Relaxed crystal structures

Sc6MnNi (Fm-3m), relaxed in r2SCAN:
{"group": "Fm-3m", "cell": {"a": 8.758}, "sites": [["Sc", "24d", 0, 0.25, 0.25], ["Mn", "4a", 0, 0, 0], ["Ni", "4b", 0.5, 0.5, 0.5]]}

Sc6MnNi (P21/m), relaxed in r2SCAN:
{"group": "P2_1/m", "cell": {"a": 6.278, "b": 8.973, "c": 5.996, "beta": 90.23}, "sites": [["Sc", "2e", 0.0496, 0.25, 0.9207], ["Sc", "2e", 0.5097, 0.25, 0.6177], ["Sc", "4f", 0.1995, 0.041, 0.3132], ["Sc", "4f", 0.6925, 0.0578, 0.1896], ["Mn", "2e", 0.9343, 0.25, 0.4819], ["Ni", "2e", 0.42, 0.25, 0.0441]]}

Sc6MnNi (Pnma), relaxed in r2SCAN:
{"group": "Pnma", "cell": {"a": 12.419, "b": 9.127, "c": 5.99}, "sites": [["Sc", "8d", 0.215, 0.0551, 0.3795], ["Sc", "8d", 0.9621, 0.0481, 0.2503], ["Sc", "4c", 0.8702, 0.25, 0.8143], ["Sc", "4c", 0.1446, 0.25, 0.9729], ["Ni", "4c", 0.8318, 0.25, 0.3768], ["Mn", "4c", 0.0585, 0.25, 0.5465]]}

Sc6MnNi (P21/m), relaxed in r2SCAN:
{"group": "P2_1/m", "cell": {"a": 6.824, "b": 8.8, "c": 5.904, "beta": 106.57}, "sites": [["Sc", "2e", 0.2026, 0.25, 0.8838], ["Sc", "2e", 0.7329, 0.25, 0.8609], ["Sc", "4f", 0.0551, 0.0595, 0.2737], ["Sc", "4f", 0.5738, 0.063, 0.2716], ["Mn", "2e", 0.3655, 0.25, 0.5142], ["Ni", "2e", 0.8733, 0.25, 0.482]]}

Sc6MnNi (R3m), relaxed in r2SCAN:
{"group": "R3m", "cell": {"a": 9.139, "c": 21.486}, "sites": [["Sc", "3a", 0, 0, 0], ["Sc", "9b", 0.8158, 0.1842, 0.2235], ["Sc", "3a", 0, 0, 0.2366], ["Sc", "3a", 0, 0, 0.8153], ["Sc", "9b", 0.2079, 0.7921, 0.2752], ["Sc", "9b", 0.809, 0.191, 0.0558], ["Sc", "9b", 0.7919, 0.2081, 0.8157], ["Sc", "9b", 0.2079, 0.7921, 1.0287], ["Mn", "9b", 0.105, 0.895, 0.1342], ["Ni", "9b", 0.8531, 0.1469, 0.9392]]}

Sc4MnNi (F-43m), relaxed in r2SCAN:
{"group": "F-43m", "cell": {"a": 12.482}, "sites": [["Sc", "16e", 0.8512, 0.8512, 0.8512], ["Sc", "24f", 0.3092, 0, 0], ["Sc", "24g", 0.0661, 0.25, 0.25], ["Mn", "16e", 0.0776, 0.0776, 0.0776], ["Ni", "16e", 0.6432, 0.6432, 0.6432]]}

Sc6MnNi (P-4), relaxed in r2SCAN:
{"group": "P-4", "cell": {"a": 10.989, "c": 5.659}, "sites": [["Sc", "4h", 0.9052, 0.3913, 0.4939], ["Sc", "4h", 0.8601, 0.0201, 0.2823], ["Sc", "4h", 0.7939, 0.2853, 0.9867], ["Sc", "4h", 0.5628, 0.1186, 0.0089], ["Sc", "4h", 0.6344, 0.4826, 0.2443], ["Sc", "4h", 0.6779, 0.2136, 0.4906], ["Mn", "4h", 0.7812, 0.0325, 0.7988], ["Ni", "4h", 0.703, 0.4744, 0.7313]]}

Sc6MnNi (Pnma), relaxed in r2SCAN:
{"group": "Pnma", "cell": {"a": 13.442, "b": 8.658, "c": 5.868}, "sites": [["Sc", "8d", 0.2113, 0.064, 0.4199], ["Sc", "8d", 0.9766, 0.0547, 0.2562], ["Sc", "4c", 0.8956, 0.25, 0.8292], ["Sc", "4c", 0.1416, 0.25, 0.9381], ["Mn", "4c", 0.8286, 0.25, 0.3789], ["Ni", "4c", 0.0534, 0.25, 0.5434]]}

Sc6MnNi (Imm2), relaxed in r2SCAN:
{"group": "Imm2", "cell": {"a": 14.614, "b": 14.306, "c": 14.348}, "sites": [["Mn", "2a", 0, 0, 0], ["Sc", "8e", 0.1748, 0.1134, 0.0006], ["Sc", "4d", 0, 0.1886, 0.1143], ["Sc", "4d", 0, 0.1833, 0.8893], ["Sc", "4c", 0.1036, 0, 0.1813], ["Sc", "4c", 0.1075, 0, 0.8168], ["Mn", "8e", 0.3474, 0.2068, 0.0122], ["Ni", "4d", 0, 0.3316, 0.2132], ["Ni", "4d", 0, 0.333, 0.8038], ["Mn", "4c", 0.2132, 0, 0.3395], ["Mn", "4c", 0.2186, 0, 0.6599], ["Sc", "4c", 0.3678, 0, -0.005], ["Sc", "4d", 0, 0.3845, 0.0015], ["Sc", "2a", 0, 0, 0.3841], ["Sc", "2a", 0, 0, 0.617], ["Sc", "8e", 0.1126, 0.1844, 0.3015], ["Sc", "8e", 0.1096, 0.1887, 0.6955], ["Sc", "8e", 0.2865, 0.1149, 0.1821], ["Sc", "8e", 0.2932, 0.1171, 0.8199], ["Sc", "8e", 0.1764, 0.3062, 0.1177], ["Sc", "8e", 0.174, 0.304, 0.8827], ["Sc", "8e", 0.3311, 0.3933, -0.0022], ["Sc", "4d", 0, 0.3401, 0.3995], ["Sc", "4d", 0, 0.3796, 0.6357], ["Sc", "4c", 0.3985, 0, 0.3326], ["Sc", "4c", 0.4034, 0, 0.6776], ["Ni", "4c", 0.3316, 0, 0.5031], ["Ni", "4d", 0, 0.1804, 0.5139], ["Ni", "2b", 0, 0.5, 0.3425]]}

Sc20Mn3Ni4 (Amm2), relaxed in r2SCAN:
{"group": "Amm2", "cell": {"a": 8.489, "b": 8.783, "c": 15.143}, "sites": [["Sc", "2a", 0, 0, 0], ["Sc", "2b", 0.5, 0, 0.0901], ["Sc", "4c", 0.1956, 0, 0.3407], ["Sc", "4c", 0.3006, 0, 0.547], ["Sc", "4c", 0.3098, 0, 0.7539], ["Sc", "4d", 0, 0.1851, 0.8182], ["Sc", "4e", 0.5, 0.1814, 0.2709], ["Sc", "8f", 0.193, 0.1913, 0.1481], ["Sc", "8f", 0.3115, 0.1901, 0.942], ["Mn", "2a", 0, 0, 0.646], ["Mn", "4d", 0, 0.1639, 0.4957], ["Ni", "2a", 0, 0, 0.2147], ["Ni", "2b", 0.5, 0, 0.4147], ["Ni", "4e", 0.5, 0.2041, 0.6045]]}

Sc6MnNi (Amm2), relaxed in r2SCAN:
{"group": "Amm2", "cell": {"a": 25.402, "b": 8.789, "c": 15.185}, "sites": [["Sc", "2a", 0, 0, 0], ["Sc", "4d", 0, 0.1804, 0.8222], ["Mn", "2a", 0, 0, 0.6469], ["Mn", "4d", 0, 0.1654, 0.4953], ["Sc", "4c", 0.3328, 0, 0.0024], ["Sc", "8f", 0.332, 0.185, 0.8202], ["Mn", "4c", 0.3311, 0, 0.6501], ["Mn", "8f", 0.332, 0.1642, 0.4992], ["Ni", "4c", 0.3323, 0, 0.2189], ["Sc", "4c", 0.1651, 0, 0.0934], ["Sc", "8f", 0.1651, 0.1804, 0.2734], ["Ni", "4c", 0.1646, 0, 0.4151], ["Ni", "8f", 0.1641, 0.2046, 0.609], ["Sc", "2b", 0.5, 0, 0.0916], ["Sc", "4e", 0.5, 0.1828, 0.2716], ["Mn", "2b", 0.5, 0, 0.4244], ["Ni", "4e", 0.5, 0.2047, 0.6034], ["Sc", "4c", 0.0635, 0, 0.3404], ["Sc", "4c", 0.2669, 0, 0.3448], ["Sc", "4c", 0.3968, 0, 0.3445], ["Sc", "4c", 0.1001, 0, 0.5468], ["Sc", "4c", 0.2313, 0, 0.5511], ["Sc", "4c", 0.4303, 0, 0.5597], ["Sc", "4c", 0.1028, 0, 0.7537], ["Sc", "4c", 0.2288, 0, 0.7577], ["Sc", "4c", 0.4362, 0, 0.7598], ["Sc", "8f", 0.0643, 0.1941, 0.1492], ["Sc", "8f", 0.268, 0.191, 0.1513], ["Sc", "8f", 0.3971, 0.1893, 0.1516], ["Sc", "8f", 0.1037, 0.1894, 0.9429], ["Sc", "8f", 0.2284, 0.19, 0.9451], ["Sc", "8f", 0.4371, 0.1908, 0.9453]]}

Sc6MnNi (Pmc21), relaxed in r2SCAN:
{"group": "Pmc2_1", "cell": {"a": 8.921, "b": 5.945, "c": 12.848}, "sites": [["Sc", "4c", 0.1923, 0.1452, 0.215], ["Sc", "4c", 0.2055, -0.0255, 0.9709], ["Sc", "2a", 0, 0.5781, 0.8775], ["Sc", "2a", 0, 0.7048, 0.1465], ["Mn", "2a", 0, 0.1263, 0.8379], ["Mn", "2a", 0, 0.2861, 0.0503], ["Sc", "4c", 0.3111, 0.3486, 0.7888], ["Sc", "4c", 0.3107, 0.4741, 0.0365], ["Sc", "2b", 0.5, 0.9571, 0.1128], ["Sc", "2b", 0.5, 0.7941, 0.8557], ["Ni", "2b", 0.5, 0.3729, 0.1801], ["Ni", "2b", 0.5, 0.1972, 0.9375]]}

Sc6MnNi (Aea2), relaxed in r2SCAN:
{"group": "Aea2", "cell": {"a": 7.35, "b": 5.903, "c": 16.165}, "sites": [["Sc", "8b", 0.1766, 0.36, 0], ["Sc", "8b", 0.3954, 0.2373, 0.1671], ["Sc", "8b", 0.3261, 0.1409, 0.8257], ["Ni", "4a", 0, 0, 0.0582], ["Mn", "4a", 0, 0, 0.9075]]}

Sc6MnNi (Amm2), no spin, relaxed in r2SCAN:
{"group": "Amm2", "cell": {"a": 25.49, "b": 8.555, "c": 14.893}, "sites": [["Sc", "2a", 0, 0, 0], ["Sc", "4d", 0, 0.1856, 0.8266], ["Mn", "2a", 0, 0, 0.6134], ["Mn", "4d", 0, 0.1307, 0.4912], ["Sc", "4c", 0.3352, 0, -0.0107], ["Sc", "8f", 0.335, 0.175, 0.8052], ["Mn", "4c", 0.3353, 0, 0.6388], ["Mn", "8f", 0.3344, 0.127, 0.5106], ["Ni", "4c", 0.1675, 0, 0.8749], ["Sc", "4c", 0.1659, 0, 0.0849], ["Sc", "8f", 0.1682, 0.1853, 0.2708], ["Ni", "4c", 0.1701, 0, 0.4117], ["Ni", "8f", 0.1663, 0.1946, 0.6077], ["Sc", "2b", 0.5, 0, 0.0856], ["Sc", "4e", 0.5, 0.1776, 0.2662], ["Mn", "2b", 0.5, 0, 0.4144], ["Ni", "4e", 0.5, 0.202, 0.5969], ["Sc", "4c", 0.0636, 0, 0.3358], ["Sc", "4c", 0.2729, 0, 0.3437], ["Sc", "4c", 0.402, 0, 0.3406], ["Sc", "4c", 0.1004, 0, 0.5376], ["Sc", "4c", 0.2346, 0, 0.5457], ["Sc", "4c", 0.4331, 0, 0.545], ["Sc", "4c", 0.1031, 0, 0.7462], ["Sc", "4c", 0.231, 0, 0.7475], ["Sc", "4c", 0.4364, 0, 0.7463], ["Sc", "8f", 0.0633, 0.201, 0.1442], ["Sc", "8f", 0.2707, 0.1913, 0.1412], ["Sc", "8f", 0.397, 0.1916, 0.1393], ["Sc", "8f", 0.104, 0.1922, 0.9395], ["Sc", "8f", 0.2316, 0.1932, 0.9396], ["Sc", "8f", 0.4378, 0.1945, 0.9368]]}

Sc6MnNi (Imm2), no spin, relaxed in r2SCAN:
{"group": "Imm2", "cell": {"a": 14.182, "b": 14.183, "c": 14.143}, "sites": [["Mn", "2a", 0, 0, 0], ["Sc", "8e", 0.1729, 0.1081, 0.0101], ["Sc", "4d", 0, 0.1807, 0.1232], ["Sc", "4d", 0, 0.1693, 0.9036], ["Sc", "4c", 0.1063, 0, 0.1958], ["Sc", "4c", 0.1091, 0, 0.8245], ["Ni", "8e", 0.3546, 0.2071, 0.0213], ["Mn", "4d", 0, 0.3327, 0.219], ["Ni", "4d", 0, 0.3334, 0.8141], ["Mn", "4c", 0.2016, 0, 0.3458], ["Mn", "4c", 0.2022, 0, 0.6732], ["Sc", "4c", 0.3696, 0, 0.0025], ["Sc", "4d", 0, 0.3789, 0.02], ["Sc", "2a", 0, 0, 0.3931], ["Sc", "2a", 0, 0, 0.63], ["Sc", "8e", 0.1138, 0.1822, 0.3116], ["Sc", "8e", 0.1094, 0.1853, 0.7049], ["Sc", "8e", 0.2874, 0.1122, 0.1938], ["Sc", "8e", 0.2908, 0.116, 0.8254], ["Sc", "8e", 0.1742, 0.2999, 0.1299], ["Sc", "8e", 0.1697, 0.3003, 0.8914], ["Sc", "8e", 0.3209, 0.3953, 0.0093], ["Sc", "4d", 0, 0.3424, 0.4034], ["Sc", "4d", 0, 0.3791, 0.645], ["Sc", "4c", 0.3926, 0, 0.3475], ["Sc", "4c", 0.3925, 0, 0.6834], ["Ni", "4c", 0.3364, 0, 0.5132], ["Mn", "4d", 0, 0.217, 0.5347], ["Ni", "2b", 0, 0.5, 0.3471]]}

Sc6MnNi (P21/m), relaxed in r2SCAN:
{"group": "P2_1/m", "cell": {"a": 5.947, "b": 9.104, "c": 12.725, "beta": 98.17}, "sites": [["Sc", "2e", 0.0424, 0.25, 0.2725], ["Sc", "2e", 0.0773, 0.25, 0.0074], ["Sc", "2e", 0.1946, 0.25, 0.7519], ["Sc", "2e", 0.3773, 0.25, 0.5163], ["Sc", "4f", 0.1647, 0.5617, 0.4104], ["Sc", "4f", 0.2345, 0.5483, 0.1642], ["Sc", "4f", 0.2915, 0.5419, 0.9093], ["Sc", "4f", 0.358, 0.559, 0.6567], ["Mn", "2e", 0.4388, 0.25, 0.1763], ["Mn", "2e", 0.5117, 0.25, 0.9435], ["Ni", "2e", 0.6056, 0.25, 0.6998], ["Ni", "2e", 0.9365, 0.25, 0.4541]]}
